Relaxed structures from a DFT study of interstitial H inside the layer in free-standing monolayer 2H-MoS2

They can include metastable forms and reference structures, such as a clean host or a free molecule. Learned potentials proposed many of the starting structures, and made any amorphous part.

A slab (HMo36S72, charge +2, net moment 1 μB), relaxed in r2SCAN+rVV10:
109
Lattice="19.0338 0 0 -9.5169 16.4837 0 0 0 19" pbc="T T F"
S 3.181 1.835 7.937
S 6.348 1.833 7.938
S 9.518 1.833 7.942
S 12.683 1.834 7.944
S 0.032 1.851 7.925
S 15.832 1.851 7.929
S -1.586 4.58 7.94
S 1.593 4.585 7.94
S 4.762 4.581 7.939
S 7.932 4.579 7.941
S 11.102 4.579 7.944
S 14.27 4.582 7.945
S -3.173 7.32 7.946
S 0.001 7.322 7.945
S 3.174 7.327 7.942
S 6.345 7.326 7.941
S 9.516 7.324 7.941
S 12.688 7.325 7.942
S -4.76 10.07 7.942
S -1.585 10.07 7.944
S 1.588 10.072 7.945
S 4.758 10.071 7.942
S 7.93 10.07 7.94
S 11.102 10.069 7.939
S -6.348 12.821 7.939
S -3.173 12.82 7.941
S 0.004 12.821 7.944
S 3.176 12.822 7.945
S 6.342 12.812 7.94
S 9.517 12.811 7.937
S 7.931 15.533 7.925
S -7.931 15.568 7.933
S -4.761 15.57 7.939
S -1.584 15.569 7.941
S 1.591 15.571 7.945
S 4.759 15.568 7.941
Mo 3.169 0.003 9.493
Mo 6.344 0.002 9.493
Mo 9.518 0.003 9.497
Mo 12.694 0.003 9.501
H 17.449 0.918 9.508
Mo 4.764 2.749 9.493
Mo 7.931 2.748 9.495
Mo 11.1 2.749 9.499
Mo -1.584 2.765 9.502
Mo 1.605 2.757 9.496
Mo 14.261 2.756 9.503
Mo 0.002 5.49 9.5
Mo 3.177 5.497 9.496
Mo 6.347 5.495 9.494
Mo 9.516 5.494 9.496
Mo 12.686 5.497 9.5
Mo 15.861 5.489 9.502
Mo -1.586 8.237 9.499
Mo 1.589 8.239 9.498
Mo 4.76 8.241 9.496
Mo 7.93 8.24 9.495
Mo 11.101 8.24 9.495
Mo 14.273 8.239 9.497
Mo -3.173 10.988 9.495
Mo 0.001 10.988 9.497
Mo 3.175 10.988 9.498
Mo 6.344 10.984 9.496
Mo 9.517 10.984 9.494
Mo 12.685 10.988 9.493
Mo -4.762 13.737 9.492
Mo -1.586 13.737 9.495
Mo 1.59 13.738 9.498
Mo 4.764 13.738 9.5
Mo 7.931 13.718 9.496
Mo 11.098 13.738 9.493
Mo -9.501 16.476 9.497
Mo 6.333 16.475 9.501
S 6.347 1.832 11.049
S 4.763 4.579 11.05
S 7.93 4.579 11.05
S 6.346 7.325 11.05
S 9.516 7.325 11.05
S -4.761 10.073 11.048
S -1.587 10.072 11.05
S 11.102 10.071 11.049
S -6.348 12.821 11.046
S -3.175 12.822 11.046
S 0.001 12.822 11.049
S -4.76 15.569 11.046
S -1.587 15.569 11.048
S 3.184 1.833 11.051
S 9.514 1.832 11.052
S 12.681 1.834 11.059
S 15.832 1.85 11.075
S 0.036 1.85 11.073
S -1.584 4.581 11.062
S 1.596 4.584 11.055
S 11.099 4.58 11.054
S 14.268 4.585 11.059
S -3.173 7.323 11.053
S 0.002 7.323 11.053
S 3.176 7.327 11.052
S 12.686 7.328 11.053
S 1.588 10.072 11.051
S 4.759 10.07 11.052
S 7.931 10.069 11.05
S 3.176 12.821 11.052
S 6.344 12.81 11.054
S 9.519 12.811 11.051
S 7.934 15.53 11.072
S -7.928 15.566 11.055
S 1.588 15.57 11.052
S 4.76 15.567 11.06

A slab (HMo36S72, charge +1), relaxed in r2SCAN+rVV10:
109
Lattice="19.0338 0 0 -9.5169 16.4837 0 0 0 19" pbc="T T F"
S 3.184 1.835 7.941
S 6.349 1.833 7.941
S 9.515 1.832 7.942
S 12.68 1.835 7.942
S 0.034 1.851 7.926
S 15.829 1.851 7.928
S -1.585 4.582 7.939
S 1.596 4.587 7.942
S 4.764 4.581 7.942
S 7.932 4.58 7.942
S 11.1 4.581 7.942
S 14.268 4.586 7.942
S -3.172 7.325 7.944
S 0.002 7.325 7.944
S 3.176 7.328 7.942
S 6.347 7.326 7.942
S 9.517 7.325 7.942
S 12.687 7.328 7.942
S -4.758 10.073 7.943
S -1.585 10.072 7.943
S 1.588 10.073 7.944
S 4.759 10.07 7.942
S 7.932 10.068 7.942
S 11.104 10.07 7.942
S -6.345 12.82 7.944
S -3.172 12.821 7.943
S 0.002 12.821 7.944
S 3.175 12.82 7.945
S 6.343 12.809 7.943
S 9.52 12.809 7.943
S 7.932 15.53 7.927
S -7.927 15.566 7.938
S -4.758 15.569 7.944
S -1.585 15.569 7.943
S 1.588 15.569 7.945
S 4.757 15.566 7.941
Mo 3.171 0.003 9.499
Mo 6.346 0.002 9.499
Mo 9.518 0.002 9.5
Mo 12.692 0.003 9.501
H 17.449 0.917 9.5
Mo 4.766 2.75 9.499
Mo 7.932 2.749 9.499
Mo 11.098 2.749 9.5
Mo -1.585 2.765 9.499
Mo 1.605 2.758 9.499
Mo 14.259 2.757 9.5
Mo 0.003 5.492 9.499
Mo 3.179 5.499 9.499
Mo 6.348 5.496 9.499
Mo 9.516 5.495 9.499
Mo 12.685 5.499 9.5
Mo 15.861 5.491 9.5
Mo -1.585 8.24 9.499
Mo 1.589 8.241 9.499
Mo 4.761 8.241 9.499
Mo 7.932 8.24 9.499
Mo 11.103 8.241 9.499
Mo 14.274 8.24 9.499
Mo -3.172 10.989 9.499
Mo 0.002 10.989 9.5
Mo 3.175 10.988 9.5
Mo 6.345 10.982 9.5
Mo 9.519 10.982 9.5
Mo 12.688 10.988 9.499
Mo -4.759 13.737 9.499
Mo -1.585 13.737 9.499
Mo 1.589 13.737 9.5
Mo 4.763 13.736 9.501
Mo 7.932 13.716 9.5
Mo 11.101 13.736 9.5
Mo -9.501 16.475 9.499
Mo 6.331 16.475 9.501
S 3.184 1.835 11.057
S 6.349 1.833 11.057
S 9.515 1.833 11.057
S 12.679 1.835 11.058
S 0.035 1.851 11.072
S 15.83 1.851 11.072
S -1.585 4.582 11.06
S 1.596 4.587 11.057
S 4.764 4.581 11.056
S 7.932 4.58 11.056
S 11.1 4.581 11.057
S 14.268 4.587 11.057
S -3.172 7.325 11.055
S 0.002 7.325 11.055
S 3.176 7.328 11.057
S 6.347 7.325 11.057
S 9.517 7.325 11.057
S 12.687 7.328 11.057
S -4.758 10.073 11.055
S -1.585 10.072 11.055
S 1.588 10.072 11.056
S 4.759 10.07 11.057
S 7.932 10.068 11.057
S 11.105 10.07 11.057
S -6.345 12.82 11.055
S -3.172 12.821 11.055
S 0.002 12.821 11.056
S 3.175 12.82 11.056
S 6.343 12.809 11.058
S 9.521 12.809 11.057
S 7.932 15.53 11.074
S -7.927 15.566 11.06
S -4.758 15.569 11.054
S -1.586 15.569 11.055
S 1.588 15.569 11.056
S 4.757 15.566 11.061

A slab (HMo36S72, net moment 1 μB), relaxed in r2SCAN+rVV10:
109
Lattice="19.0338 0 0 -9.5169 16.4837 0 0 0 19" pbc="T T F"
S 0.025 1.841 7.933
S 3.174 1.834 7.946
S 6.347 1.831 7.944
S 9.519 1.83 7.944
S 12.694 1.831 7.946
S 15.852 1.837 7.938
S -1.583 4.622 7.92
S 1.588 4.59 7.945
S 4.76 4.578 7.945
S 7.933 4.575 7.944
S 11.107 4.576 7.945
S 14.28 4.584 7.946
S -3.173 7.339 7.944
S 0.003 7.341 7.943
S 3.173 7.328 7.944
S 6.346 7.32 7.944
S 9.52 7.319 7.944
S 12.692 7.326 7.943
S -4.758 10.078 7.943
S -1.586 10.081 7.943
S 1.586 10.078 7.943
S 4.757 10.065 7.944
S 7.932 10.062 7.944
S 11.107 10.065 7.943
S -6.345 12.82 7.945
S -3.173 12.824 7.944
S -0.001 12.824 7.943
S 3.17 12.817 7.944
S 6.337 12.799 7.944
S 9.522 12.801 7.944
S 7.935 15.509 7.925
S -7.932 15.564 7.94
S -4.76 15.569 7.945
S -1.586 15.569 7.944
S 1.587 15.568 7.945
S 4.751 15.554 7.932
Mo 6.345 0.001 9.5
Mo 9.517 0 9.5
H 17.427 0.934 9.5
Mo 4.763 2.747 9.5
Mo 7.933 2.746 9.5
Mo 11.105 2.745 9.5
Mo -1.57 2.843 9.5
Mo 1.595 2.762 9.5
Mo 14.273 2.755 9.5
Mo -3.167 5.509 9.5
Mo 0 5.513 9.5
Mo 3.174 5.498 9.5
Mo 6.348 5.49 9.5
Mo 9.519 5.49 9.5
Mo 12.693 5.495 9.5
Mo -4.759 8.249 9.499
Mo 4.76 8.237 9.5
Mo 7.933 8.234 9.5
Mo 11.105 8.236 9.5
Mo -1.585 8.253 9.5
Mo 1.588 8.25 9.5
Mo -6.344 10.988 9.5
Mo -3.173 10.994 9.499
Mo 0 10.994 9.499
Mo 3.171 10.986 9.5
Mo 6.343 10.975 9.5
Mo 9.52 10.974 9.5
Mo -7.931 13.735 9.5
Mo -4.759 13.737 9.5
Mo -1.586 13.74 9.5
Mo 1.586 13.736 9.5
Mo 4.755 13.73 9.5
Mo 7.929 13.701 9.5
Mo 6.333 16.421 9.5
Mo 9.516 16.448 9.5
Mo -6.349 16.48 9.5
Mo 3.178 16.478 9.5
S 0.025 1.841 11.068
S 3.174 1.834 11.054
S 6.347 1.831 11.056
S 9.519 1.83 11.056
S 12.694 1.831 11.054
S 15.851 1.837 11.062
S -1.583 4.622 11.08
S 1.588 4.59 11.055
S 4.76 4.578 11.055
S 7.934 4.575 11.056
S 11.107 4.576 11.055
S 14.279 4.584 11.054
S -3.173 7.339 11.055
S 0.003 7.341 11.056
S 3.173 7.328 11.056
S 6.346 7.32 11.056
S 9.52 7.319 11.056
S 12.692 7.326 11.056
S -4.758 10.078 11.056
S -1.586 10.081 11.056
S 1.586 10.078 11.056
S 4.756 10.065 11.056
S 7.932 10.062 11.056
S 11.107 10.065 11.056
S -6.344 12.82 11.055
S -3.173 12.824 11.056
S -0.001 12.823 11.056
S 3.17 12.817 11.056
S 6.337 12.799 11.056
S 9.522 12.8 11.056
S 7.934 15.509 11.076
S -7.931 15.563 11.06
S -4.759 15.569 11.054
S -1.586 15.569 11.056
S 1.586 15.567 11.054
S 4.75 15.554 11.068

A slab (HMo36S72, charge +1), relaxed in HSE06:
109
Lattice="18.902 0 0 -9.451 16.3696 0 0 0 19" pbc="T T F"
S 0.03 1.838 7.936
S 3.161 1.823 7.948
S 6.305 1.82 7.948
S 15.721 1.837 7.938
S 4.73 4.55 7.949
S 7.877 4.548 7.949
S -1.575 4.554 7.947
S 1.583 4.555 7.95
S 6.302 7.275 7.95
S 9.45 7.275 7.95
S 7.875 9.999 7.95
S 11.027 10 7.949
S -6.301 12.731 7.95
S 9.453 12.721 7.949
S 7.876 15.425 7.936
S -7.871 15.457 7.944
S -4.725 15.461 7.95
S 4.72 15.457 7.947
S 9.449 1.82 7.95
S 12.592 1.822 7.951
S 11.023 4.549 7.951
S 14.169 4.554 7.952
S -3.151 7.275 7.953
S 0.001 7.276 7.953
S 3.153 7.278 7.95
S 12.599 7.277 7.95
S -4.725 10.003 7.951
S -1.574 10.003 7.952
S 1.576 10.004 7.952
S 4.725 10.001 7.951
S -3.15 12.732 7.95
S 0.001 12.732 7.952
S 3.151 12.731 7.953
S 6.297 12.721 7.95
S -1.574 15.461 7.951
S 1.576 15.461 7.953
Mo 3.149 0.002 9.497
Mo 6.301 0.002 9.498
Mo 9.451 0.002 9.5
Mo 12.603 0.002 9.501
H 17.327 0.911 9.512
Mo 1.593 2.738 9.498
Mo 4.732 2.73 9.498
Mo 7.876 2.73 9.498
Mo 11.021 2.73 9.5
Mo 14.16 2.738 9.502
Mo -1.574 2.751 9.501
Mo -3.151 5.455 9.501
Mo 0.001 5.455 9.501
Mo 3.155 5.461 9.499
Mo 6.303 5.458 9.498
Mo 9.45 5.457 9.499
Mo 12.597 5.461 9.501
Mo -1.575 8.184 9.5
Mo 1.577 8.184 9.5
Mo 4.727 8.184 9.5
Mo 7.876 8.183 9.499
Mo 11.025 8.184 9.499
Mo 14.175 8.184 9.5
Mo -3.15 10.913 9.499
Mo 0.001 10.913 9.5
Mo 3.152 10.912 9.501
Mo 6.3 10.907 9.5
Mo 9.453 10.907 9.498
Mo 12.6 10.912 9.498
Mo -7.878 13.642 9.497
Mo -4.726 13.642 9.497
Mo -1.575 13.642 9.499
Mo 1.576 13.642 9.501
Mo 4.728 13.641 9.501
Mo 7.876 13.622 9.499
Mo -9.432 16.359 9.499
Mo 6.283 16.359 9.5
S 3.161 1.822 11.047
S 6.304 1.82 11.047
S 9.447 1.82 11.049
S 4.73 4.549 11.047
S 7.876 4.548 11.048
S 11.022 4.55 11.049
S 1.584 4.554 11.049
S -3.152 7.276 11.048
S 0.001 7.276 11.048
S 3.153 7.277 11.049
S 6.302 7.275 11.048
S 9.45 7.275 11.048
S 12.599 7.278 11.049
S -4.726 10.004 11.047
S -1.575 10.004 11.048
S 1.576 10.003 11.048
S 4.725 10 11.049
S 7.877 9.999 11.048
S 11.027 10.001 11.048
S -6.301 12.731 11.045
S -3.151 12.732 11.046
S 0 12.732 11.048
S 3.151 12.731 11.049
S 6.299 12.721 11.049
S 9.454 12.721 11.047
S -4.725 15.461 11.045
S -1.576 15.461 11.047
S 1.574 15.461 11.048
S 0.033 1.838 11.062
S 12.591 1.822 11.051
S 15.721 1.837 11.064
S -1.575 4.554 11.055
S 14.169 4.555 11.051
S 7.877 15.423 11.062
S -7.87 15.457 11.052
S 4.721 15.457 11.054

A slab (HMo36S72, charge -1, net moment 2 μB), relaxed in r2SCAN+rVV10:
109
Lattice="19.0338 0 0 -9.5169 16.4837 0 0 0 19" pbc="T T F"
S 0.024 1.844 7.938
S 3.181 1.829 7.948
S 6.348 1.829 7.946
S 9.515 1.829 7.946
S 12.682 1.829 7.948
S 15.84 1.844 7.938
S -1.586 4.611 7.925
S 1.589 4.586 7.948
S 4.76 4.579 7.947
S 7.931 4.578 7.946
S 11.103 4.579 7.947
S 14.274 4.586 7.948
S -3.173 7.335 7.946
S 0.002 7.335 7.946
S 3.173 7.328 7.946
S 6.346 7.325 7.946
S 9.517 7.325 7.946
S 12.69 7.328 7.946
S -4.755 10.074 7.944
S -1.586 10.076 7.945
S 1.584 10.074 7.944
S 4.757 10.071 7.946
S 7.931 10.071 7.947
S 11.106 10.071 7.946
S -6.336 12.814 7.946
S -3.169 12.818 7.945
S -0.002 12.818 7.944
S 3.165 12.814 7.946
S 6.34 12.814 7.948
S 9.523 12.814 7.948
S 7.931 15.541 7.938
S -7.903 15.551 7.926
S -4.749 15.563 7.946
S -1.586 15.564 7.944
S 1.578 15.563 7.946
S 4.731 15.551 7.925
H 17.447 0.916 9.499
Mo 4.764 2.747 9.5
Mo 7.931 2.748 9.5
Mo 11.099 2.747 9.5
Mo -1.585 2.826 9.5
Mo 1.603 2.756 9.5
Mo 14.26 2.756 9.5
Mo -3.166 5.506 9.5
Mo -0.005 5.506 9.5
Mo 3.176 5.498 9.5
Mo 6.346 5.494 9.5
Mo 9.517 5.494 9.5
Mo 12.687 5.498 9.5
Mo -4.758 8.249 9.5
Mo -1.585 8.249 9.5
Mo 1.587 8.249 9.5
Mo 4.76 8.24 9.5
Mo 7.931 8.24 9.5
Mo 11.102 8.24 9.5
Mo -6.338 10.985 9.5
Mo -3.172 10.989 9.5
Mo 0.001 10.989 9.5
Mo 3.167 10.985 9.5
Mo 6.343 10.984 9.5
Mo 9.519 10.984 9.5
Mo -7.917 13.735 9.5
Mo -4.751 13.732 9.5
Mo -1.586 13.736 9.5
Mo 1.58 13.732 9.5
Mo 4.746 13.735 9.5
Mo 7.931 13.717 9.5
Mo -9.449 16.444 9.5
Mo 6.277 16.443 9.5
Mo -6.337 16.472 9.5
Mo -3.165 16.479 9.5
Mo -0.006 16.479 9.5
Mo 3.166 16.472 9.5
S 0.023 1.844 11.062
S 3.181 1.829 11.052
S 6.348 1.829 11.054
S 9.515 1.829 11.054
S 12.682 1.829 11.052
S 15.84 1.844 11.062
S -1.586 4.611 11.075
S 1.589 4.586 11.052
S 4.76 4.579 11.054
S 7.931 4.578 11.055
S 11.103 4.579 11.054
S 14.274 4.586 11.052
S -3.173 7.335 11.054
S 0.002 7.335 11.054
S 3.173 7.328 11.054
S 6.346 7.325 11.055
S 9.517 7.325 11.055
S 12.69 7.328 11.054
S -4.755 10.074 11.057
S -1.586 10.076 11.056
S 1.584 10.074 11.057
S 4.757 10.071 11.054
S 7.931 10.071 11.054
S 11.106 10.071 11.054
S -6.336 12.814 11.054
S -3.169 12.818 11.056
S -0.002 12.818 11.056
S 3.165 12.814 11.054
S 6.34 12.814 11.052
S 9.523 12.814 11.052
S 7.931 15.541 11.062
S -7.903 15.551 11.074
S -4.749 15.563 11.054
S -1.586 15.564 11.057
S 1.578 15.563 11.054
S 4.731 15.551 11.075

A slab (HMo36S72, charge -1), relaxed in r2SCAN+rVV10:
109
Lattice="19.0338 0 0 -9.5169 16.4837 0 0 0 19" pbc="T T F"
S 0.022 1.83 7.941
S 3.176 1.832 7.949
S 6.347 1.827 7.946
S 9.518 1.827 7.946
S 12.689 1.832 7.949
S 15.843 1.83 7.941
S -1.585 4.624 7.911
S 1.585 4.583 7.949
S 4.76 4.577 7.946
S 7.932 4.575 7.946
S 11.105 4.577 7.946
S 14.28 4.583 7.949
S -3.172 7.335 7.945
S 0.003 7.335 7.945
S 3.171 7.325 7.947
S 6.345 7.319 7.946
S 9.519 7.319 7.946
S 12.694 7.325 7.947
S -4.754 10.074 7.944
S -1.585 10.077 7.945
S 1.585 10.074 7.944
S 4.757 10.064 7.947
S 7.932 10.064 7.947
S 11.108 10.064 7.947
S -6.338 12.815 7.946
S -3.169 12.818 7.946
S 0 12.818 7.946
S 3.169 12.815 7.946
S 6.337 12.801 7.948
S 9.528 12.801 7.948
S 7.932 15.518 7.93
S -7.918 15.553 7.936
S -4.754 15.564 7.949
S -1.584 15.566 7.945
S 1.585 15.564 7.949
S 4.749 15.554 7.936
H 17.45 1.074 9.5
Mo 4.766 2.749 9.5
Mo 7.932 2.745 9.5
Mo 11.099 2.749 9.5
Mo 1.594 2.753 9.5
Mo 14.271 2.753 9.5
Mo -1.584 2.854 9.5
Mo -3.162 5.506 9.5
Mo -0.007 5.506 9.5
Mo 3.173 5.493 9.5
Mo 6.347 5.488 9.5
Mo 9.518 5.488 9.5
Mo 12.692 5.493 9.5
Mo -4.755 8.248 9.5
Mo -1.584 8.247 9.5
Mo 1.586 8.248 9.5
Mo 4.76 8.234 9.5
Mo 7.932 8.235 9.5
Mo 11.105 8.234 9.5
Mo -6.337 10.982 9.5
Mo -3.17 10.987 9.5
Mo 0.001 10.987 9.5
Mo 3.168 10.982 9.5
Mo 6.344 10.976 9.5
Mo 9.521 10.976 9.5
Mo -7.918 13.736 9.5
Mo -4.754 13.731 9.5
Mo -1.585 13.738 9.5
Mo 1.585 13.731 9.5
Mo 4.749 13.736 9.5
Mo 7.933 13.704 9.5
Mo 6.334 16.407 9.5
Mo 9.531 16.406 9.5
Mo -6.346 16.475 9.5
Mo -3.166 16.48 9.5
Mo -0.003 16.48 9.5
Mo 3.178 16.475 9.5
S 0.022 1.83 11.059
S 3.176 1.832 11.051
S 6.347 1.827 11.055
S 9.518 1.827 11.055
S 12.689 1.832 11.051
S 15.843 1.83 11.059
S -1.585 4.623 11.089
S 1.585 4.583 11.051
S 4.76 4.577 11.054
S 7.932 4.575 11.055
S 11.105 4.577 11.054
S 14.28 4.583 11.051
S -3.171 7.334 11.055
S 0.002 7.334 11.055
S 3.171 7.325 11.054
S 6.345 7.319 11.054
S 9.519 7.319 11.054
S 12.694 7.325 11.054
S -4.754 10.074 11.056
S -1.584 10.076 11.056
S 1.585 10.074 11.056
S 4.757 10.064 11.053
S 7.932 10.064 11.053
S 11.108 10.064 11.053
S -6.338 12.815 11.055
S -3.169 12.818 11.055
S 0 12.818 11.055
S 3.169 12.815 11.055
S 6.337 12.801 11.053
S 9.528 12.801 11.053
S 7.932 15.518 11.071
S -7.918 15.553 11.065
S -4.754 15.564 11.051
S -1.584 15.566 11.056
S 1.585 15.564 11.051
S 4.749 15.554 11.065

A slab (HMo36S72, charge -2, net moment 1 μB), relaxed in r2SCAN+rVV10:
109
Lattice="19.0338 0 0 -9.5169 16.4837 0 0 0 19" pbc="T T F"
S 0.018 1.838 7.94
S 6.349 1.829 7.948
S 9.518 1.831 7.948
S 12.683 1.832 7.949
S 15.84 1.845 7.938
S -1.585 4.614 7.919
S 4.761 4.579 7.948
S 7.932 4.58 7.948
S 11.105 4.58 7.948
S 14.277 4.588 7.95
S -3.169 7.334 7.948
S 0.005 7.334 7.947
S 3.174 7.327 7.948
S 6.347 7.325 7.948
S 9.519 7.327 7.948
S 12.692 7.33 7.948
S -4.751 10.075 7.945
S -1.582 10.077 7.947
S 1.588 10.074 7.946
S 4.761 10.074 7.948
S 7.934 10.075 7.948
S 11.109 10.073 7.948
S -6.332 12.815 7.948
S -3.164 12.818 7.947
S 0.003 12.82 7.947
S 3.17 12.817 7.948
S 6.345 12.817 7.949
S -7.891 15.546 7.915
S 7.935 15.549 7.941
S -4.744 15.564 7.947
S -1.583 15.566 7.946
S 1.583 15.565 7.948
S 4.735 15.554 7.925
S 3.18 1.827 7.951
S 1.588 4.582 7.951
S 9.528 12.819 7.951
H 17.453 0.927 9.497
Mo 4.765 2.749 9.5
Mo 7.932 2.749 9.5
Mo 11.101 2.75 9.5
Mo -1.589 2.837 9.5
Mo 1.599 2.752 9.5
Mo 14.261 2.757 9.5
Mo -3.16 5.505 9.5
Mo -0.01 5.503 9.5
Mo 3.179 5.496 9.5
Mo 6.345 5.494 9.5
Mo 9.519 5.494 9.5
Mo 12.689 5.498 9.5
Mo -1.582 8.248 9.5
Mo 1.59 8.248 9.5
Mo 4.762 8.241 9.5
Mo 7.933 8.244 9.5
Mo 11.105 8.242 9.5
Mo -4.754 8.25 9.5
Mo -6.333 10.985 9.5
Mo -3.169 10.988 9.5
Mo 0.006 10.988 9.5
Mo 3.17 10.985 9.5
Mo 6.348 10.987 9.5
Mo 9.521 10.987 9.5
Mo -7.91 13.742 9.5
Mo -4.747 13.733 9.5
Mo -1.581 13.738 9.5
Mo 1.586 13.734 9.5
Mo 4.753 13.74 9.5
Mo 7.935 13.723 9.5
Mo -9.425 16.429 9.5
Mo 6.277 16.448 9.5
Mo -6.337 16.465 9.5
Mo -3.162 16.48 9.5
Mo -0.004 16.48 9.5
Mo 3.171 16.476 9.5
S 3.179 1.827 11.049
S 1.588 4.582 11.049
S 9.528 12.819 11.049
S 0.018 1.838 11.059
S 6.348 1.829 11.053
S 9.518 1.831 11.052
S 12.683 1.832 11.051
S 15.841 1.845 11.061
S -1.585 4.613 11.081
S 4.761 4.579 11.053
S 7.932 4.58 11.053
S 11.105 4.58 11.052
S 14.277 4.588 11.05
S -3.169 7.334 11.052
S 0.005 7.334 11.053
S 3.174 7.327 11.053
S 6.347 7.325 11.053
S 9.519 7.327 11.052
S 12.692 7.33 11.052
S -4.751 10.075 11.055
S -1.582 10.077 11.054
S 1.588 10.073 11.055
S 4.761 10.074 11.052
S 7.934 10.075 11.052
S 11.109 10.073 11.052
S -6.333 12.815 11.053
S -3.164 12.818 11.054
S 0.003 12.82 11.053
S 3.17 12.817 11.052
S 6.345 12.817 11.051
S -7.891 15.546 11.085
S 7.935 15.549 11.059
S -4.744 15.564 11.053
S -1.583 15.566 11.055
S 1.583 15.565 11.052
S 4.735 15.554 11.075

A slab (HMo36S72, charge -2, net moment 3 μB), relaxed in r2SCAN+rVV10:
109
Lattice="19.0338 0 0 -9.5169 16.4837 0 0 0 19" pbc="T T F"
S 0.011 1.822 7.942
S 6.344 1.828 7.945
S 9.509 1.831 7.947
S 12.669 1.835 7.946
S 15.811 1.859 7.935
S -1.592 4.594 7.931
S 1.582 4.572 7.947
S 4.753 4.575 7.949
S 7.924 4.579 7.947
S 11.094 4.584 7.948
S 14.262 4.593 7.946
S -3.172 7.328 7.947
S 0.001 7.325 7.948
S 3.171 7.323 7.947
S 6.343 7.327 7.948
S 9.513 7.331 7.947
S 12.685 7.333 7.947
S -4.753 10.071 7.946
S -1.581 10.07 7.946
S 1.589 10.071 7.947
S 4.76 10.075 7.947
S 7.931 10.08 7.949
S 11.106 10.075 7.945
S -6.328 12.809 7.947
S -3.16 12.813 7.946
S 0.005 12.817 7.946
S 3.174 12.82 7.948
S 6.348 12.828 7.948
S -7.87 15.532 7.894
S -4.741 15.559 7.947
S -1.582 15.563 7.946
S 1.584 15.566 7.947
S 4.741 15.564 7.93
S 7.944 15.564 7.941
S 3.174 1.822 7.951
S 9.526 12.824 7.951
Mo 12.681 0.001 9.5
H 17.396 0.943 9.498
Mo 1.59 2.745 9.5
Mo 4.763 2.741 9.5
Mo 7.924 2.747 9.5
Mo -1.6 2.797 9.5
Mo 11.091 2.751 9.5
Mo 14.237 2.768 9.5
Mo -3.178 5.501 9.5
Mo -0.007 5.489 9.5
Mo 3.166 5.491 9.5
Mo 6.34 5.491 9.5
Mo 9.508 5.499 9.5
Mo 12.68 5.502 9.5
Mo -4.755 8.244 9.5
Mo -1.587 8.241 9.5
Mo 1.589 8.241 9.5
Mo 4.756 8.243 9.5
Mo 7.931 8.247 9.5
Mo 11.099 8.247 9.5
Mo -6.338 10.982 9.5
Mo -3.165 10.982 9.5
Mo 0.003 10.987 9.5
Mo 3.174 10.987 9.5
Mo 6.343 10.996 9.5
Mo 9.524 10.988 9.5
Mo -7.902 13.742 9.5
Mo -4.744 13.727 9.5
Mo -1.577 13.733 9.5
Mo 1.586 13.737 9.5
Mo 4.759 13.745 9.5
Mo 7.935 13.735 9.5
Mo -9.38 16.405 9.5
Mo -6.335 16.456 9.5
Mo -3.163 16.481 9.5
Mo 0 16.479 9.5
Mo 6.294 16.47 9.5
S 3.174 1.822 11.049
S 9.526 12.824 11.048
S 0.011 1.822 11.059
S 6.344 1.828 11.054
S 9.509 1.831 11.052
S 12.669 1.835 11.053
S 15.811 1.859 11.065
S -1.592 4.595 11.069
S 1.582 4.572 11.053
S 4.753 4.575 11.05
S 7.924 4.579 11.052
S 11.094 4.584 11.052
S 14.262 4.593 11.053
S -3.172 7.328 11.053
S 0.001 7.325 11.051
S 3.171 7.323 11.052
S 6.343 7.327 11.051
S 9.513 7.331 11.052
S 12.685 7.333 11.052
S -4.753 10.071 11.053
S -1.581 10.07 11.053
S 1.589 10.071 11.052
S 4.76 10.075 11.052
S 7.931 10.08 11.05
S 11.106 10.075 11.054
S -6.328 12.809 11.052
S -3.16 12.813 11.053
S 0.005 12.817 11.053
S 3.173 12.82 11.051
S 6.348 12.828 11.052
S -7.869 15.532 11.106
S -4.74 15.559 11.052
S -1.582 15.563 11.053
S 1.584 15.566 11.053
S 4.741 15.564 11.069
S 7.944 15.564 11.059
